Relaxed crystal structures

Sb2Po2Se (R-3m), relaxed in r2SCAN+D4:
{"group": "R-3m", "cell": {"a": 4.278, "c": 30.681}, "sites": [["Se", "3a", 0, 0, 0], ["Sb", "6c", 0, 0, 0.3903], ["Po", "6c", 0, 0, 0.2175]]}

Sb2Po2S (R-3m), relaxed in r2SCAN+D4:
{"group": "R-3m", "cell": {"a": 4.233, "c": 30.304}, "sites": [["S", "3a", 0, 0, 0], ["Sb", "6c", 0, 0, 0.387], ["Po", "6c", 0, 0, 0.2197]]}

Sb2Po2Se (R-3m), relaxed in r2SCAN+rVV10:
{"group": "R-3m", "cell": {"a": 4.275, "c": 30.494}, "sites": [["Se", "3a", 0, 0, 0], ["Sb", "6c", 0, 0, 0.3906], ["Po", "6c", 0, 0, 0.2167]]}

SbAs (C2/m), relaxed in r2SCAN+D4:
{"group": "C2/m", "cell": {"a": 11.782, "b": 3.966, "c": 4.73, "beta": 91.81}, "sites": [["Sb", "4i", 0.1191, 0, 0.0878], ["As", "4i", 0.6026, 0, 0.466]]}

BiSb (C2/m), relaxed in r2SCAN+D4:
{"group": "C2/m", "cell": {"a": 12.558, "b": 4.402, "c": 4.926, "beta": 92.69}, "sites": [["Bi", "4i", 0.1204, 0, 0.0672], ["Sb", "4i", 0.6117, 0, 0.4728]]}

GaSbPo2 (R-3m), relaxed in r2SCAN+D4:
{"group": "R-3m", "cell": {"a": 4.452, "c": 21.771}, "sites": [["Ga", "3a", 0, 0, 0], ["Sb", "3b", 0, 0, 0.5], ["Po", "6c", 0, 0, 0.2527]]}

Sb2Po2Se (Pnma), relaxed in r2SCAN+D4:
{"group": "Pnma", "cell": {"a": 13.333, "b": 4.256, "c": 12.122}, "sites": [["Sb", "4c", 0.5244, 0.25, 0.1765], ["Sb", "4c", 0.6293, 0.75, 0.4702], ["Po", "4c", 0.6304, 0.75, 0.0502], ["Po", "4c", 0.7125, 0.25, 0.3123], ["Se", "4c", 0.4582, 0.75, 0.3713]]}

Sb2Po2Se (P-3m1), relaxed in r2SCAN+D4:
{"group": "P-3m1", "cell": {"a": 4.269, "c": 10.355}, "sites": [["Se", "1a", 0, 0, 0], ["Sb", "2d", "1/3", "2/3", 0.1689], ["Po", "2d", "1/3", "2/3", 0.656]]}
